Relaxed structures: Pm-3m ErMg(100) on Pmn21 Cu2HgSiS4(010)

10 cells of ErMg(100) on 3 of Cu2HgSiS4(010), with [010] along [100]; the film is strained by +1.1% and +0.0% in the plane and −0.6% along its normal. The learned potential PET-MAD placed the film on the substrate, for up to three pairs of terminations. DFT then relaxed up to 6 Å on each side of the interface, with the rest of the substrate held and the rest of the film rigid, and the same atoms of each slab alone.

The interface (48 Cu, 40 Er, 24 Hg, 40 Mg, 96 S and 24 Si atoms), relaxed in r2SCAN+rVV10:
272
Lattice="0 7.58 0 -18.747 0 0 0 0 53.76" pbc="T T F"
S -13.378 1.705 7.387
S -7.129 1.705 7.387
S -0.88 1.705 7.387
S -13.383 5.898 7.378
S -7.134 5.898 7.378
S -0.885 5.898 7.378
S -16.71 0.006 8.018
S -10.461 0.006 8.018
S -4.212 0.006 8.018
Cu -15.453 5.772 8.144
Cu -9.204 5.772 8.144
Cu -2.955 5.772 8.144
Cu -15.449 1.817 8.151
Cu -9.2 1.817 8.151
Cu -2.951 1.817 8.151
Si -12.581 0.009 8.388
Si -6.332 0.009 8.388
Si -0.083 0.009 8.388
Hg -12.562 3.809 8.564
Hg -6.313 3.809 8.564
Hg -0.064 3.809 8.564
S -16.247 3.794 8.78
S -9.999 3.794 8.78
S -3.75 3.794 8.78
Hg -15.57 0.004 10.475
S -13.02 0.001 10.512
Hg -9.321 0.004 10.475
S -6.771 0.001 10.512
Hg -3.072 0.004 10.475
S -0.522 0.001 10.512
Si -15.649 3.795 10.838
Si -9.4 3.795 10.838
Si -3.151 3.795 10.838
S -13.52 3.791 10.996
S -7.271 3.791 10.996
S -1.022 3.791 10.996
Cu -12.497 1.874 11.695
Cu -6.248 1.874 11.695
Cu 0.001 1.874 11.695
Cu -18.743 5.706 11.693
Cu -12.494 5.706 11.693
Cu -6.245 5.706 11.693
S -16.471 2.069 11.806
S -10.223 2.069 11.806
S -3.974 2.069 11.806
S -16.468 5.523 11.805
S -10.219 5.523 11.805
S -3.97 5.523 11.805
S -13.345 1.689 13.83
S -7.096 1.689 13.83
S -0.848 1.689 13.83
S -13.345 5.891 13.83
S -7.096 5.891 13.83
S -0.848 5.891 13.83
Cu -15.615 1.909 13.927
Cu -9.366 1.909 13.927
Cu -3.117 1.909 13.927
Cu -15.615 5.671 13.927
Cu -9.366 5.671 13.927
Cu -3.117 5.671 13.927
S -16.641 0 14.658
S -10.392 0 14.658
S -4.143 0 14.658
Si -12.522 0 14.855
Si -6.273 0 14.855
Si -0.024 0 14.855
Hg -18.705 3.79 15.039
Hg -12.456 3.79 15.039
Hg -6.207 3.79 15.039
S -16.169 3.79 15.108
S -9.921 3.79 15.108
S -3.671 3.79 15.108
S -13.045 0 16.937
S -6.796 0 16.937
S -0.547 0 16.937
Hg -15.581 0 17.006
Hg -9.332 0 17.006
Hg -3.083 0 17.006
Si -15.647 3.79 17.19
Si -9.398 3.79 17.19
Si -3.149 3.79 17.19
S -13.517 3.79 17.387
S -7.268 3.79 17.387
S -1.019 3.79 17.387
Cu -18.739 1.881 18.118
Cu -12.49 1.881 18.118
Cu -6.241 1.881 18.118
Cu -18.739 5.699 18.118
Cu -12.49 5.699 18.118
Cu -6.241 5.699 18.118
S -16.47 2.101 18.215
S -10.221 2.101 18.215
S -3.972 2.101 18.215
S -16.47 5.479 18.215
S -10.221 5.479 18.215
S -3.972 5.479 18.215
S -13.345 1.689 20.25
S -7.096 1.689 20.25
S -0.848 1.689 20.25
S -13.345 5.891 20.25
S -7.096 5.891 20.25
S -0.848 5.891 20.25
Cu -15.615 1.909 20.347
Cu -9.366 1.909 20.347
Cu -3.117 1.909 20.347
Cu -15.615 5.671 20.347
Cu -9.366 5.671 20.347
Cu -3.117 5.671 20.347
S -16.641 0 21.078
S -10.392 0 21.078
S -4.143 0 21.078
Si -12.522 0 21.275
Si -6.273 0 21.275
Si -0.024 0 21.275
Hg -18.705 3.79 21.459
S -16.169 3.79 21.528
Hg -12.456 3.79 21.459
S -9.921 3.79 21.528
Hg -6.207 3.79 21.459
S -3.671 3.79 21.528
Hg -15.581 0 23.426
S -13.045 0 23.357
Hg -9.332 0 23.426
S -6.796 0 23.357
Hg -3.083 0 23.426
S -0.547 0 23.357
Si -15.647 3.79 23.61
Si -9.398 3.79 23.61
Si -3.149 3.79 23.61
S -13.517 3.79 23.807
S -7.268 3.79 23.807
S -1.019 3.79 23.807
Cu -18.739 1.881 24.538
Cu -12.49 1.881 24.538
Cu -6.241 1.881 24.538
Cu -18.739 5.699 24.538
Cu -12.49 5.699 24.538
Cu -6.241 5.699 24.538
S -16.47 2.101 24.635
S -10.221 2.101 24.635
S -3.972 2.101 24.635
S -16.47 5.479 24.635
S -10.221 5.479 24.635
S -3.972 5.479 24.635
S -0.876 5.688 26.617
S -0.899 1.294 26.671
Cu -15.498 1.745 26.688
S -13.235 1.689 26.695
S -6.989 1.762 26.716
Cu -15.418 5.674 26.69
S -6.997 5.813 26.731
S -13.174 5.878 26.726
Cu -3.147 1.93 26.829
Cu -9.269 1.959 26.77
Cu -3.175 5.555 26.823
Cu -9.273 5.669 26.751
Hg -18.614 3.492 27.271
S -16.52 7.465 27.45
S -4.076 7.533 27.524
S -10.163 0.02 27.553
S -16.144 3.733 27.601
Si -12.305 0.013 27.67
Si -18.601 7.235 27.68
Si -6.21 7.576 27.67
S -9.996 3.825 27.871
Hg -12.533 3.717 28.161
S -3.499 3.737 28.188
Hg -6.119 3.768 28.293
S -6.68 0.07 29.716
Si -16.073 3.574 29.728
S -12.687 0.135 29.761
S 0 6.528 29.768
Hg -15.588 0.916 29.862
S -0.533 2.597 29.874
Hg -3.284 0.17 30.033
Hg -9.4 0.195 30.12
Si -10.01 3.952 30.057
S -14.109 4.259 30.142
Si -2.473 3.78 30.183
S -7.8 3.943 30.419
Cu -11.386 2.047 30.544
Cu -11.345 5.867 30.602
Cu -1.787 5.895 31.236
Cu -1.935 1.954 31.609
Er -18.247 4.258 31.612
Cu -9.131 2.326 31.73
Cu -9.103 5.637 31.723
Er -18.325 0.438 31.882
Er -7.075 0.188 32.301
S -5.208 5.851 32.426
S -16.461 6.075 32.395
S -12.755 2.132 32.51
S -5.238 2.086 32.463
S -12.726 6.019 32.57
S -16.622 2.322 32.653
Er -10.801 0.259 32.944
Er -3.338 3.994 32.895
Er -14.602 4.108 32.855
Er -14.663 0.339 32.975
Er -10.958 4.037 33.049
Er -7.059 3.974 32.976
Er -3.351 0.169 33.058
Mg -1.218 2.129 34.541
Mg -1.139 5.88 34.514
Mg -8.87 2.04 34.762
Mg -8.855 5.98 34.754
Mg -16.507 5.954 34.947
Mg -5.253 2.058 34.98
Mg -5.278 5.928 34.968
Mg -12.754 2.116 35.063
Mg -16.46 2.157 35.083
Mg -12.742 5.966 35.068
Er -3.184 4.019 36.636
Er -3.18 0.209 36.696
Er -14.61 0.234 36.843
Er -10.752 0.232 36.798
Er -7.085 0.214 36.834
Er -10.732 4.024 36.772
Er -7.088 4.011 36.813
Er -14.572 4.059 36.842
Er -18.356 0.221 36.855
Er -18.352 4.049 36.88
Mg -16.424 2.129 38.664
Mg -12.674 2.129 38.664
Mg -8.925 2.129 38.664
Mg -5.176 2.129 38.664
Mg -1.426 2.129 38.664
Mg -16.424 5.919 38.664
Mg -12.674 5.919 38.664
Mg -8.925 5.919 38.664
Mg -5.176 5.919 38.664
Mg -1.426 5.919 38.664
Er -18.299 0.234 40.528
Er -14.549 0.234 40.528
Er -10.8 0.234 40.528
Er -7.05 0.234 40.528
Er -3.301 0.234 40.528
Er -18.299 4.024 40.528
Er -14.549 4.024 40.528
Er -10.8 4.024 40.528
Er -7.05 4.024 40.528
Er -3.301 4.024 40.528
Mg -16.423 2.128 42.414
Mg -12.673 2.128 42.414
Mg -8.924 2.128 42.414
Mg -5.174 2.128 42.414
Mg -1.425 2.128 42.414
Mg -16.423 5.918 42.414
Mg -12.673 5.918 42.414
Mg -8.924 5.918 42.414
Mg -5.174 5.918 42.414
Mg -1.425 5.918 42.414
Er -18.301 0.233 44.337
Er -14.551 0.233 44.337
Er -10.802 0.233 44.337
Er -7.053 0.233 44.337
Er -3.303 0.233 44.337
Er -18.301 4.023 44.337
Er -14.551 4.023 44.337
Er -10.802 4.023 44.337
Er -7.053 4.023 44.337
Er -3.303 4.023 44.337
Mg -16.424 2.128 46.307
Mg -12.675 2.128 46.307
Mg -8.925 2.128 46.307
Mg -5.176 2.128 46.307
Mg -1.427 2.128 46.307
Mg -16.424 5.918 46.307
Mg -12.675 5.918 46.307
Mg -8.925 5.918 46.307
Mg -5.176 5.918 46.307
Mg -1.427 5.918 46.307

The strained slab of Pm-3m ErMg(100) alone (40 Er and 40 Mg atoms), relaxed in r2SCAN+rVV10:
80
Lattice="0 7.58 0 -18.747 0 0 0 0 26.88" pbc="T T F"
Er -17.885 0.095 6.936
Er -14.135 0.095 6.936
Er -10.386 0.095 6.936
Er -6.637 0.095 6.936
Er -2.887 0.095 6.936
Er -17.885 3.885 6.936
Er -14.135 3.885 6.936
Er -10.386 3.885 6.936
Er -6.637 3.885 6.936
Er -2.887 3.885 6.936
Mg -16.01 1.99 8.718
Mg -12.261 1.99 8.718
Mg -8.511 1.99 8.718
Mg -4.762 1.99 8.718
Mg -1.012 1.99 8.718
Mg -16.01 5.78 8.718
Mg -12.261 5.78 8.718
Mg -8.511 5.78 8.718
Mg -4.762 5.78 8.718
Mg -1.012 5.78 8.718
Er -17.884 0.095 10.576
Er -14.135 0.095 10.576
Er -10.386 0.095 10.576
Er -6.636 0.095 10.576
Er -2.887 0.095 10.576
Er -17.884 3.885 10.576
Er -14.135 3.885 10.576
Er -10.386 3.885 10.576
Er -6.636 3.885 10.576
Er -2.887 3.885 10.576
Mg -16.01 1.99 12.463
Mg -12.26 1.99 12.463
Mg -8.511 1.99 12.463
Mg -4.762 1.99 12.463
Mg -1.012 1.99 12.463
Mg -16.01 5.78 12.463
Mg -12.26 5.78 12.463
Mg -8.511 5.78 12.463
Mg -4.762 5.78 12.463
Mg -1.012 5.78 12.463
Er -17.884 0.095 14.326
Er -14.135 0.095 14.326
Er -10.386 0.095 14.326
Er -6.636 0.095 14.326
Er -2.887 0.095 14.326
Er -17.884 3.885 14.326
Er -14.135 3.885 14.326
Er -10.386 3.885 14.326
Er -6.636 3.885 14.326
Er -2.887 3.885 14.326
Mg -16.009 1.989 16.212
Mg -12.259 1.989 16.212
Mg -8.51 1.989 16.212
Mg -4.76 1.989 16.212
Mg -1.011 1.989 16.212
Mg -16.009 5.779 16.212
Mg -12.259 5.779 16.212
Mg -8.51 5.779 16.212
Mg -4.76 5.779 16.212
Mg -1.011 5.779 16.212
Er -17.887 0.094 18.135
Er -14.137 0.094 18.135
Er -10.388 0.094 18.135
Er -6.638 0.094 18.135
Er -2.889 0.094 18.135
Er -17.887 3.884 18.135
Er -14.137 3.884 18.135
Er -10.388 3.884 18.135
Er -6.638 3.884 18.135
Er -2.889 3.884 18.135
Mg -16.01 1.989 20.106
Mg -12.261 1.989 20.106
Mg -8.511 1.989 20.106
Mg -4.762 1.989 20.106
Mg -1.013 1.989 20.106
Mg -16.01 5.779 20.106
Mg -12.261 5.779 20.106
Mg -8.511 5.779 20.106
Mg -4.762 5.779 20.106
Mg -1.013 5.779 20.106
